Relaxed structures from a DFT study of Si substituting for Ni at the coincidence interface of Pnma NiSi(010) with Ta-terminated WC-type TaN(0001)

They can include metastable forms and reference structures, such as a clean host or a free molecule. Learned potentials proposed many of the starting structures, and made any amorphous part.

A periodic cell (N57Ni71Si73Ta76), relaxed in r2SCAN with the first 58 atoms held:
277
Lattice="5.1101 5.5699 0 -15.3303 11.1397 0 -0.7997 1.3897 23.2833" pbc="T T T"
Ni -5.706 10.782 0.133
Si 3.203 4.311 0.188
Ni 1.537 6.147 0.25
Si -11.714 9.911 0.244
Ni -13.407 11.469 0.21
Si -9.02 13.521 0.212
Ni -1.057 0.913 0.331
Si 0.641 2.353 0.281
Si -1.726 4.547 0.31
Si -9.802 7.371 0.289
Si -7.123 8.72 0.261
Ni -8.191 11.133 0.304
Ni -10.764 12.067 0.304
Ni -5.947 6.6 0.428
Ni -0.877 6.773 0.406
Si -4.217 8.342 0.368
Si -1.801 9.191 0.352
Ni -3.2 11.145 0.428
Ni -3.438 6.082 0.469
Si 0.846 8.458 0.471
N -1.903 2.437 19.924
N 2.139 5.364 19.903
N 0.242 7.666 19.917
N -12.416 11.509 19.925
N -9.488 11.824 19.906
N -6.497 12.125 19.926
N -14.309 13.854 19.919
N -11.359 14.149 19.904
N -8.415 14.457 19.9
N -10.294 16.795 19.917
N -3.801 4.75 19.964
N -0.84 5.051 19.951
N -5.695 7.109 19.98
N -2.747 7.384 19.996
N -10.554 9.184 19.959
N -7.588 9.476 19.951
N -4.634 9.766 19.971
N -1.7 10.045 20.001
N -3.565 12.411 19.983
Ta 1.862 7.042 21.324
Ta -7.904 11.197 21.326
Ta -9.766 13.466 21.331
Ta -0.34 1.745 21.382
Ta 0.819 4.392 21.363
Ta -4.139 6.348 21.449
Ta -1.116 6.737 21.421
Ta -5.986 8.781 21.414
Ta -0.087 9.301 21.376
Ta -4.951 11.445 21.409
Ta -12.706 13.131 21.354
Ta -6.839 13.784 21.362
Ta -11.604 15.769 21.408
Ta -8.736 16.132 21.385
Ta -2.147 4.115 21.474
Ta -7.13 6.185 21.466
Ta -8.928 8.512 21.467
Ta -3.072 9.076 21.471
Ta -10.824 10.837 21.452
Ni -10.803 14.225 1.746
Si -7.132 12.46 1.807
Si -12.509 12.719 1.823
Si -9.958 16.377 1.751
Ni -0.78 3.151 1.947
Ni 1.774 3.723 1.892
Si 0.138 5.349 1.935
Si -9.848 10.752 1.916
Ni -8.221 14.83 1.858
Si 2.616 7.219 1.951
Ni -10.77 8.622 1.97
Ni -3.254 3.9 2.145
Si -4.982 5.384 2.104
Si -7.458 6.954 2.126
Ni -5.755 8.601 2.128
Si -2.358 7.155 2.159
Ni -0.657 8.701 2.224
Ni -8.229 9.2 2.196
Si -4.848 10.786 2.186
Ni -3.19 9.302 2.258
Si 3.481 4.324 3.448
Ni -0.763 0.949 3.451
Si 0.925 2.451 3.547
Ni -13.498 11.409 3.502
Ni -10.909 12.106 3.485
Si -9.22 13.605 3.496
Ni 1.792 5.875 3.618
Si -11.791 9.912 3.563
Ni -8.353 11.414 3.621
Si -1.601 4.417 3.703
Si -9.295 7.976 3.727
Ni -3.321 5.887 3.813
Ni -0.741 6.577 3.758
Si 0.947 8.089 3.785
Si -6.697 9.85 3.799
Ni -5.855 12.061 3.766
Ni -5.874 6.535 3.882
Si -4.212 8.057 3.861
Si -1.599 9.93 3.873
Ni -3.314 11.381 3.865
Ni -10.865 14.217 5.143
Si -10.008 16.402 5.133
Ni -0.615 3.089 5.245
Ni 1.93 3.742 5.215
Si 2.821 7.149 5.234
Si -10.023 10.839 5.219
Si -12.539 12.697 5.152
Ni -8.32 14.892 5.207
Si 0.267 5.274 5.337
Ni -10.909 8.643 5.319
Si -7.492 12.71 5.298
Ni -3.175 3.776 5.418
Ni -8.362 9.289 5.361
Si -4.894 5.267 5.518
Si -7.482 7.108 5.514
Si -2.328 7.148 5.46
Ni -0.638 8.657 5.5
Ni -3.231 9.298 5.538
Si -4.948 10.785 5.471
Ni -5.794 8.614 5.554
Ni -0.694 0.977 6.815
Ni -13.511 11.449 6.826
Si 0.948 2.522 6.929
Ni 1.921 5.867 6.922
Ni -8.502 11.443 6.929
Ni -10.995 12.127 6.875
Si -9.323 13.664 6.875
Si -11.792 15.436 6.876
Si -1.485 4.381 6.986
Ni -0.634 6.557 7.041
Si -9.406 8.021 7.028
Si -11.83 9.929 6.951
Ni -3.238 5.836 7.11
Si 1.062 8.053 7.099
Si -6.894 9.87 7.131
Ni -3.362 11.359 7.136
Ni -5.972 12.1 7.059
Ni -5.871 6.507 7.217
Si -1.623 9.868 7.23
Si -4.168 8.032 7.252
Si -10.024 16.457 8.444
Ni -8.339 14.957 8.53
Ni 1.992 3.722 8.566
Si 3.001 7.074 8.599
Si -5.07 10.775 8.629
Si -10.055 10.945 8.609
Si -12.555 12.659 8.553
Si -7.669 12.75 8.613
Ni -10.845 14.219 8.592
Ni -0.498 3.262 8.661
Ni -3.018 3.744 8.693
Si 0.498 5.419 8.733
Si -2.211 7.052 8.716
Si -7.628 7.159 8.737
Ni -8.505 9.238 8.674
Si -4.803 5.22 8.808
Ni -5.906 8.614 8.832
Ni -0.491 8.573 8.788
Ni -11.041 8.664 8.756
Ni -3.211 9.315 8.943
Ni -13.661 11.494 10.171
Ni 2.274 5.613 10.413
Ni -3.168 5.657 10.4
Ni -5.982 6.535 10.379
Ni -11.12 12.179 10.365
Si 0.842 2.601 10.473
Si -1.092 4.708 10.532
Si -9.819 7.759 10.498
Si -12.057 9.959 10.514
Ni -6.473 11.97 10.491
Si -12.082 14.571 10.496
Si -9.49 14.737 10.488
Ni -1.753 2.47 10.644
Si 4.488 6.012 10.59
Ni 0.113 6.703 10.595
Si -4.282 7.917 10.585
Si -7.324 9.704 10.609
Si -1.241 9.911 10.65
Si -3.201 11.387 10.575
Si -8.811 12.205 10.637
Si 1.165 8.797 10.681
Ni -9.723 10.009 10.694
Ni -4.987 10.009 10.69
Ni -2.066 7.85 10.783
Ta -12.729 13.176 12.634
Ta 0.726 4.395 12.654
Ta 1.8 6.985 12.703
Ta -5.956 8.752 12.749
Ta -13.79 10.525 12.69
Ta -4.874 11.503 12.748
Ta -9.746 13.484 12.727
Ta -6.709 13.805 12.663
Ta -11.648 15.831 12.733
Ta -0.349 1.759 12.791
Ta -2.301 4.079 12.768
Ta -7.016 6.107 12.818
Ta -4.109 6.413 12.765
Ta -1.195 6.621 12.78
Ta -8.816 8.53 12.779
Ta -3.061 9.138 12.76
Ta -0.104 9.295 12.817
Ta -10.802 10.911 12.769
Ta -7.819 11.171 12.777
N -1.944 2.405 14.197
N 1.024 2.726 14.174
N -3.852 4.753 14.244
N -0.879 5.027 14.209
N 2.093 5.351 14.164
N -8.625 6.834 14.236
N -5.679 7.106 14.247
N -2.768 7.412 14.206
N 0.194 7.648 14.213
N -10.503 9.19 14.181
N -7.528 9.48 14.232
N -4.631 9.771 14.215
N -12.421 11.511 14.163
N -9.43 11.82 14.208
N -6.465 12.129 14.199
N -11.361 14.15 14.157
N -8.352 14.457 14.16
N -10.268 16.789 14.187
N -1.685 10.034 14.257
Ta -0.326 1.736 15.62
Ta -2.22 4.069 15.64
Ta 0.747 4.37 15.595
Ta -1.147 6.706 15.645
Ta 1.818 7.004 15.612
Ta -8.916 8.498 15.645
Ta -10.805 10.839 15.62
Ta -7.836 11.141 15.634
Ta -4.883 11.428 15.645
Ta -12.697 13.175 15.587
Ta -9.729 13.478 15.604
Ta -6.761 13.779 15.601
Ta -11.623 15.807 15.603
Ta -8.657 16.111 15.599
Ta -7.047 6.139 15.678
Ta -4.099 6.422 15.66
Ta -5.965 8.784 15.652
Ta -3.024 9.065 15.661
Ta -0.069 9.345 15.665
N 2.098 5.347 17.044
N -12.422 11.517 17.045
N -14.303 13.86 17.045
N -11.349 14.152 17.037
N -8.383 14.455 17.041
N -10.27 16.786 17.049
N -1.936 2.421 17.064
N -3.824 4.76 17.099
N -0.863 5.051 17.075
N -5.699 7.115 17.11
N -2.752 7.402 17.104
N 0.209 7.689 17.081
N -10.536 9.18 17.066
N -7.575 9.47 17.084
N -4.622 9.759 17.097
N -1.673 10.042 17.114
N -9.461 11.815 17.056
N -6.496 12.118 17.067
N -3.543 12.404 17.101
Ta -0.325 1.743 18.496
Ta -2.206 4.081 18.534
Ta 0.755 4.376 18.497
Ta -1.136 6.714 18.532
Ta 1.832 7.013 18.491
Ta -8.931 8.497 18.54
Ta -5.975 8.78 18.542
Ta -0.059 9.352 18.536
Ta -10.819 10.834 18.514
Ta -7.856 11.133 18.501
Ta -4.898 11.425 18.534
Ta -12.7 13.176 18.483
Ta -9.744 13.476 18.478
Ta -6.78 13.776 18.502
Ta -11.623 15.813 18.491
Ta -8.664 16.11 18.493
Ta -7.053 6.139 18.563
Ta -4.094 6.423 18.556
Ta -3.019 9.064 18.562

A periodic cell (N57Ni71Si73Ta76), relaxed in r2SCAN with the first 58 atoms held:
277
Lattice="5.1101 5.5699 0 -15.3303 11.1397 0 -0.7997 1.3897 23.2833" pbc="T T T"
Ni -5.706 10.782 0.133
Si 3.203 4.311 0.188
Ni 1.537 6.147 0.25
Si -11.714 9.911 0.244
Ni -13.407 11.469 0.21
Si -9.02 13.521 0.212
Ni -1.057 0.913 0.331
Si 0.641 2.353 0.281
Si -1.726 4.547 0.31
Si -9.802 7.371 0.289
Si -7.123 8.72 0.261
Ni -8.191 11.133 0.304
Ni -10.764 12.067 0.304
Ni -5.947 6.6 0.428
Ni -0.877 6.773 0.406
Si -4.217 8.342 0.368
Si -1.801 9.191 0.352
Ni -3.2 11.145 0.428
Ni -3.438 6.082 0.469
Si 0.846 8.458 0.471
N -1.903 2.437 19.924
N 2.139 5.364 19.903
N 0.242 7.666 19.917
N -12.416 11.509 19.925
N -9.488 11.824 19.906
N -6.497 12.125 19.926
N -14.309 13.854 19.919
N -11.359 14.149 19.904
N -8.415 14.457 19.9
N -10.294 16.795 19.917
N -3.801 4.75 19.964
N -0.84 5.051 19.951
N -5.695 7.109 19.98
N -2.747 7.384 19.996
N -10.554 9.184 19.959
N -7.588 9.476 19.951
N -4.634 9.766 19.971
N -1.7 10.045 20.001
N -3.565 12.411 19.983
Ta 1.862 7.042 21.324
Ta -7.904 11.197 21.326
Ta -9.766 13.466 21.331
Ta -0.34 1.745 21.382
Ta 0.819 4.392 21.363
Ta -4.139 6.348 21.449
Ta -1.116 6.737 21.421
Ta -5.986 8.781 21.414
Ta -0.087 9.301 21.376
Ta -4.951 11.445 21.409
Ta -12.706 13.131 21.354
Ta -6.839 13.784 21.362
Ta -11.604 15.769 21.408
Ta -8.736 16.132 21.385
Ta -2.147 4.115 21.474
Ta -7.13 6.185 21.466
Ta -8.928 8.512 21.467
Ta -3.072 9.076 21.471
Ta -10.824 10.837 21.452
Ni -10.79 14.212 1.741
Si -9.945 16.361 1.746
Si -7.126 12.453 1.812
Si -12.492 12.697 1.833
Ni -0.77 3.129 1.935
Ni 1.791 3.697 1.895
Si 0.151 5.321 1.919
Si 2.63 7.2 1.949
Si -9.837 10.746 1.918
Ni -8.206 14.814 1.864
Ni -10.758 8.615 1.971
Ni -3.243 3.879 2.144
Si -4.981 5.365 2.096
Si -7.445 6.951 2.13
Ni -5.746 8.592 2.134
Si -2.346 7.147 2.155
Ni -0.649 8.686 2.216
Ni -8.216 9.197 2.201
Si -4.842 10.776 2.184
Ni -3.184 9.29 2.26
Ni -0.741 0.915 3.453
Si 0.952 2.409 3.538
Si 3.509 4.288 3.451
Ni -13.473 11.374 3.51
Ni -10.886 12.082 3.498
Si -9.197 13.587 3.506
Ni 1.814 5.831 3.6
Si -11.766 9.881 3.582
Ni -8.334 11.403 3.636
Si -1.572 4.384 3.686
Ni -0.721 6.54 3.739
Si -9.281 7.969 3.731
Ni -3.299 5.859 3.785
Si 0.961 8.042 3.761
Si -6.681 9.842 3.81
Ni -5.837 12.05 3.765
Ni -5.859 6.509 3.89
Si -4.203 8.029 3.852
Si -1.587 9.903 3.873
Ni -3.301 11.371 3.855
Si -9.976 16.361 5.136
Ni -0.588 3.034 5.225
Ni 1.958 3.694 5.204
Si 2.85 7.09 5.216
Si -9.997 10.815 5.24
Si -12.504 12.648 5.168
Ni -10.835 14.178 5.153
Ni -8.288 14.856 5.229
Si 0.289 5.217 5.305
Ni -10.874 8.617 5.346
Si -7.449 12.679 5.325
Ni -3.132 3.719 5.368
Si -2.307 7.109 5.437
Ni -8.335 9.273 5.373
Si -4.84 5.195 5.462
Si -7.475 7.097 5.506
Ni -0.607 8.598 5.484
Ni -3.215 9.273 5.507
Si -4.927 10.782 5.484
Ni -5.774 8.607 5.561
Ni -0.666 0.927 6.812
Ni -13.475 11.403 6.846
Si 0.982 2.467 6.911
Ni 1.94 5.801 6.9
Ni -10.959 12.08 6.914
Si -9.296 13.629 6.902
Si -11.763 15.385 6.877
Si -1.465 4.308 6.956
Ni -0.623 6.469 6.996
Si 1.122 7.969 7.031
Si -11.787 9.87 6.998
Ni -8.465 11.414 6.952
Ni -3.188 5.78 7.083
Ni -5.812 6.459 7.099
Si -9.351 7.989 7.063
Ni -3.319 11.321 7.142
Ni -5.919 12.068 7.117
Si -4.102 7.961 7.19
Si -1.621 9.832 7.166
Si -6.841 9.88 7.162
Si -10.01 16.416 8.458
Ni -0.487 3.171 8.629
Ni 2.003 3.681 8.561
Si -4.799 5.058 8.62
Si 3.019 6.999 8.579
Ni -0.5 8.457 8.58
Si -10.003 10.858 8.627
Si -12.536 12.618 8.575
Si -7.623 12.715 8.644
Ni -10.835 14.183 8.611
Ni -8.311 14.922 8.55
Ni -2.994 3.674 8.687
Si 0.477 5.319 8.672
Si -7.439 7.037 8.709
Ni -5.753 8.589 8.668
Ni -8.427 9.131 8.746
Si -2.191 6.904 8.843
Ni -10.979 8.591 8.825
Si -4.919 10.818 8.771
Ni -3.143 9.122 8.924
Ni -13.659 11.464 10.188
Ni 2.155 5.652 10.382
Ni -0.227 6.68 10.358
Ni -3.076 11.271 10.437
Ni -11.09 12.129 10.367
Si 0.857 2.568 10.468
Si -1.148 4.624 10.488
Ni -3.253 5.578 10.451
Si -9.554 7.585 10.507
Si -12.05 9.924 10.524
Ni -6.367 11.937 10.498
Si -12.092 14.596 10.495
Si -9.482 14.721 10.496
Ni -1.767 2.426 10.625
Si 4.439 5.96 10.578
Si -4.189 7.774 10.553
Si 1.112 8.562 10.601
Si -1.506 8.661 10.644
Si -8.781 12.177 10.65
Si -5.696 5.49 10.724
Si -7.324 9.774 10.665
Ni -5.01 9.819 10.75
Ni -9.725 9.926 10.706
Ni -6.593 7.576 10.778
Ta 0.678 4.412 12.637
Ta -12.748 13.18 12.623
Ta -2.324 4.096 12.743
Ta -1.261 6.7 12.698
Ta 1.75 7 12.687
Ta -3.092 9.116 12.733
Ta -13.8 10.526 12.694
Ta -9.754 13.482 12.728
Ta -6.699 13.806 12.661
Ta -11.681 15.834 12.727
Ta -0.379 1.758 12.769
Ta -4.164 6.45 12.813
Ta -8.835 8.549 12.806
Ta -0.139 9.395 12.777
Ta -10.811 10.906 12.772
Ta -7.83 11.191 12.81
Ta -4.882 11.483 12.755
Ta -7.119 6.168 12.852
Ta -5.991 8.842 12.879
N 2.062 5.362 14.147
N -1.968 2.42 14.173
N 0.998 2.738 14.153
N -3.87 4.779 14.238
N -0.915 5.064 14.157
N -2.794 7.436 14.217
N 0.162 7.697 14.168
N -10.517 9.202 14.196
N -1.702 10.066 14.246
N -12.435 11.518 14.161
N -9.447 11.828 14.221
N -6.47 12.141 14.22
N -11.377 14.157 14.151
N -8.362 14.462 14.161
N -10.287 16.795 14.176
N -8.655 6.856 14.263
N -5.719 7.14 14.279
N -7.543 9.501 14.281
N -4.627 9.794 14.256
Ta -0.344 1.746 15.607
Ta -2.234 4.084 15.621
Ta 0.725 4.383 15.577
Ta -1.16 6.725 15.615
Ta 1.798 7.019 15.595
Ta -10.821 10.852 15.626
Ta -12.715 13.186 15.579
Ta -9.746 13.489 15.605
Ta -6.776 13.791 15.608
Ta -11.642 15.818 15.595
Ta -8.674 16.12 15.596
Ta -7.061 6.154 15.695
Ta -4.113 6.439 15.674
Ta -8.932 8.514 15.667
Ta -5.975 8.8 15.698
Ta -3.031 9.081 15.664
Ta -0.083 9.361 15.653
Ta -7.853 11.158 15.655
Ta -4.897 11.446 15.664
N -1.949 2.431 17.05
N 2.083 5.357 17.032
N -12.436 11.526 17.043
N -14.318 13.87 17.034
N -11.364 14.161 17.032
N -8.396 14.465 17.042
N -10.284 16.795 17.041
N -3.831 4.767 17.093
N -0.875 5.065 17.058
N -5.705 7.119 17.127
N -2.754 7.411 17.102
N 0.198 7.697 17.064
N -10.549 9.191 17.074
N -7.588 9.482 17.105
N -4.622 9.77 17.116
N -1.679 10.048 17.116
N -9.475 11.826 17.062
N -6.506 12.13 17.078
N -3.553 12.415 17.116
Ta -0.331 1.748 18.491
Ta -2.209 4.085 18.527
Ta 0.749 4.381 18.489
Ta -1.139 6.717 18.524
Ta 1.827 7.018 18.483
Ta -0.062 9.354 18.532
Ta -10.827 10.841 18.518
Ta -7.864 11.14 18.51
Ta -4.903 11.431 18.543
Ta -12.708 13.182 18.48
Ta -9.753 13.483 18.479
Ta -6.788 13.783 18.507
Ta -11.63 15.819 18.487
Ta -8.672 16.116 18.492
Ta -7.057 6.142 18.571
Ta -4.095 6.425 18.559
Ta -8.938 8.503 18.55
Ta -5.979 8.784 18.556
Ta -3.021 9.067 18.565

A periodic cell (N57Ni72Si72Ta76), relaxed in r2SCAN with the first 58 atoms held:
277
Lattice="5.1101 5.5699 0 -15.3303 11.1397 0 -0.7997 1.3897 23.2833" pbc="T T T"
Ni -5.706 10.782 0.133
Si 3.203 4.311 0.188
Ni 1.537 6.147 0.25
Si -11.714 9.911 0.244
Ni -13.407 11.469 0.21
Si -9.02 13.521 0.212
Ni -1.057 0.913 0.331
Si 0.641 2.353 0.281
Si -1.726 4.547 0.31
Si -9.802 7.371 0.289
Si -7.123 8.72 0.261
Ni -8.191 11.133 0.304
Ni -10.764 12.067 0.304
Ni -5.947 6.6 0.428
Ni -0.877 6.773 0.406
Si -4.217 8.342 0.368
Si -1.801 9.191 0.352
Ni -3.2 11.145 0.428
Ni -3.438 6.082 0.469
Si 0.846 8.458 0.471
N -1.903 2.437 19.924
N 2.139 5.364 19.903
N 0.242 7.666 19.917
N -12.416 11.509 19.925
N -9.488 11.824 19.906
N -6.497 12.125 19.926
N -14.309 13.854 19.919
N -11.359 14.149 19.904
N -8.415 14.457 19.9
N -10.294 16.795 19.917
N -3.801 4.75 19.964
N -0.84 5.051 19.951
N -5.695 7.109 19.98
N -2.747 7.384 19.996
N -10.554 9.184 19.959
N -7.588 9.476 19.951
N -4.634 9.766 19.971
N -1.7 10.045 20.001
N -3.565 12.411 19.983
Ta 1.862 7.042 21.324
Ta -7.904 11.197 21.326
Ta -9.766 13.466 21.331
Ta -0.34 1.745 21.382
Ta 0.819 4.392 21.363
Ta -4.139 6.348 21.449
Ta -1.116 6.737 21.421
Ta -5.986 8.781 21.414
Ta -0.087 9.301 21.376
Ta -4.951 11.445 21.409
Ta -12.706 13.131 21.354
Ta -6.839 13.784 21.362
Ta -11.604 15.769 21.408
Ta -8.736 16.132 21.385
Ta -2.147 4.115 21.474
Ta -7.13 6.185 21.466
Ta -8.928 8.512 21.467
Ta -3.072 9.076 21.471
Ta -10.824 10.837 21.452
Ni -10.789 14.215 1.739
Si -9.945 16.363 1.742
Si -7.124 12.455 1.808
Si -12.494 12.705 1.827
Ni -0.767 3.138 1.938
Ni 1.789 3.707 1.891
Si 0.151 5.334 1.925
Si 2.63 7.212 1.945
Si -9.835 10.744 1.916
Ni -8.206 14.818 1.86
Ni -10.756 8.614 1.97
Ni -3.24 3.89 2.143
Si -4.977 5.378 2.106
Si -7.434 6.95 2.136
Ni -5.738 8.594 2.138
Si -2.335 7.156 2.156
Ni -0.643 8.699 2.221
Ni -8.209 9.199 2.206
Si -4.833 10.78 2.185
Ni -3.173 9.297 2.265
Ni -0.737 0.924 3.443
Si 3.508 4.298 3.445
Si 0.957 2.418 3.535
Ni -13.474 11.382 3.503
Ni -10.888 12.088 3.487
Si -9.198 13.589 3.498
Ni 1.819 5.847 3.598
Si -11.769 9.888 3.572
Ni -8.333 11.406 3.629
Si -1.564 4.401 3.686
Si -9.278 7.966 3.725
Ni -3.286 5.878 3.788
Ni -0.713 6.558 3.754
Si 0.966 8.065 3.773
Si -6.672 9.848 3.812
Ni -5.834 12.054 3.762
Ni -5.843 6.522 3.906
Si -4.188 8.048 3.87
Si -1.572 9.912 3.892
Ni -3.289 11.375 3.862
Ni -10.835 14.186 5.144
Si -9.976 16.37 5.129
Ni -0.574 3.048 5.222
Ni 1.967 3.702 5.203
Si 2.869 7.102 5.21
Si -10.005 10.822 5.228
Si -12.503 12.655 5.162
Ni -8.291 14.863 5.219
Si 0.306 5.229 5.308
Ni -10.879 8.623 5.332
Si -7.454 12.686 5.315
Ni -3.107 3.749 5.372
Ni -8.342 9.283 5.354
Si -4.803 5.232 5.493
Si -7.471 7.103 5.515
Si -2.288 7.125 5.463
Ni -0.588 8.628 5.515
Ni -3.199 9.29 5.531
Si -4.915 10.797 5.491
Ni -5.771 8.618 5.57
Ni -0.654 0.935 6.81
Ni -13.472 11.407 6.837
Si 0.985 2.479 6.915
Ni 1.964 5.815 6.903
Ni -8.483 11.428 6.942
Ni -10.963 12.084 6.907
Si -9.301 13.637 6.892
Si -11.755 15.387 6.877
Si -1.434 4.334 6.965
Ni -0.582 6.482 6.996
Si -9.354 7.995 7.043
Si 1.177 7.981 7.013
Si -11.79 9.872 6.986
Ni -5.815 6.479 7.12
Si -6.87 9.906 7.126
Ni -5.931 12.087 7.106
Ni -3.127 5.847 7.172
Si -4.112 7.972 7.193
Si -1.595 9.85 7.212
Ni -3.313 11.357 7.161
Ni -8.308 14.916 8.543
Si -9.999 16.419 8.452
Ni 2.017 3.684 8.565
Si -4.752 5.084 8.608
Si 3.048 7.012 8.593
Ni -0.343 8.479 8.559
Ni -5.825 8.641 8.623
Si -10.017 10.859 8.627
Si -12.533 12.619 8.571
Si -7.631 12.707 8.648
Ni -10.827 14.185 8.611
Ni -0.464 3.206 8.654
Ni -2.937 3.688 8.687
Si 0.513 5.343 8.689
Ni -8.449 9.147 8.715
Si -7.437 7.065 8.79
Ni -10.986 8.589 8.812
Ni -3.225 9.257 8.783
Si -4.957 10.845 8.781
Si -2.07 7.028 8.956
Ni -13.648 11.454 10.181
Ni -3.35 5.544 10.434
Ni 2.202 5.645 10.401
Ni -0.103 6.677 10.399
Ni -3.059 11.265 10.445
Ni -11.086 12.113 10.364
Si 0.881 2.551 10.464
Si -1.205 4.69 10.463
Si -9.607 7.555 10.514
Si -12.04 9.912 10.521
Ni -6.385 11.867 10.509
Si -12.074 14.59 10.5
Si -9.462 14.705 10.489
Ni -1.751 2.451 10.636
Si 4.466 5.97 10.583
Si -3.765 7.843 10.606
Si 1.078 8.619 10.589
Ni -1.575 8.701 10.646
Si -7.283 9.622 10.646
Si -8.781 12.14 10.647
Si -5.812 5.231 10.718
Ni -4.964 9.73 10.737
Ni -9.708 9.885 10.708
Ni -6.116 7.439 10.755
Ta 0.675 4.422 12.632
Ta -12.747 13.179 12.623
Ta -2.33 4.093 12.735
Ta -1.283 6.688 12.676
Ta 1.751 7.004 12.68
Ta -13.807 10.525 12.688
Ta -4.878 11.47 12.747
Ta -9.754 13.473 12.72
Ta -6.708 13.788 12.654
Ta -11.68 15.836 12.731
Ta -0.375 1.765 12.77
Ta -7.098 6.166 12.842
Ta -4.197 6.448 12.796
Ta -8.857 8.535 12.818
Ta -3.085 9.117 12.787
Ta -0.141 9.335 12.8
Ta -10.814 10.901 12.764
Ta -7.828 11.158 12.794
Ta -5.994 8.816 12.874
N 2.058 5.362 14.142
N -11.378 14.154 14.148
N -1.968 2.42 14.17
N 0.999 2.739 14.152
N -3.879 4.776 14.233
N -0.919 5.063 14.155
N -2.806 7.426 14.214
N 0.159 7.676 14.175
N -10.521 9.19 14.189
N -12.437 11.513 14.156
N -9.447 11.82 14.212
N -6.48 12.129 14.21
N -8.367 14.457 14.154
N -10.288 16.794 14.175
N -8.66 6.847 14.262
N -5.728 7.132 14.285
N -7.554 9.488 14.281
N -4.638 9.789 14.263
N -1.697 10.063 14.26
Ta -0.346 1.745 15.606
Ta -2.237 4.082 15.618
Ta 0.724 4.382 15.575
Ta -1.165 6.719 15.614
Ta 1.796 7.015 15.593
Ta -10.824 10.846 15.621
Ta -7.857 11.152 15.649
Ta -12.716 13.183 15.577
Ta -9.748 13.484 15.6
Ta -6.781 13.785 15.603
Ta -11.643 15.816 15.594
Ta -8.675 16.117 15.593
Ta -7.066 6.149 15.696
Ta -4.115 6.433 15.671
Ta -8.938 8.506 15.669
Ta -5.983 8.796 15.699
Ta -3.036 9.076 15.673
Ta -0.086 9.358 15.655
Ta -4.904 11.439 15.663
N -1.95 2.429 17.049
N 2.082 5.356 17.03
N -12.437 11.524 17.041
N -14.319 13.868 17.032
N -11.364 14.159 17.03
N -8.398 14.462 17.039
N -10.285 16.793 17.04
N -3.833 4.764 17.093
N -0.877 5.061 17.057
N -5.708 7.116 17.128
N -2.757 7.406 17.104
N 0.196 7.692 17.064
N -10.553 9.188 17.072
N -7.591 9.479 17.105
N -4.627 9.768 17.119
N -1.682 10.046 17.121
N -9.478 11.822 17.059
N -6.51 12.126 17.075
N -3.557 12.411 17.116
Ta -0.331 1.747 18.49
Ta -2.21 4.083 18.526
Ta 0.748 4.38 18.488
Ta -1.14 6.715 18.524
Ta 1.826 7.016 18.483
Ta -8.94 8.502 18.55
Ta -0.063 9.352 18.532
Ta -10.828 10.839 18.516
Ta -7.866 11.139 18.508
Ta -4.905 11.429 18.543
Ta -12.709 13.18 18.479
Ta -9.753 13.481 18.477
Ta -6.79 13.781 18.505
Ta -11.631 15.818 18.486
Ta -8.673 16.115 18.491
Ta -7.059 6.141 18.572
Ta -4.097 6.423 18.559
Ta -5.981 8.782 18.556
Ta -3.022 9.065 18.567
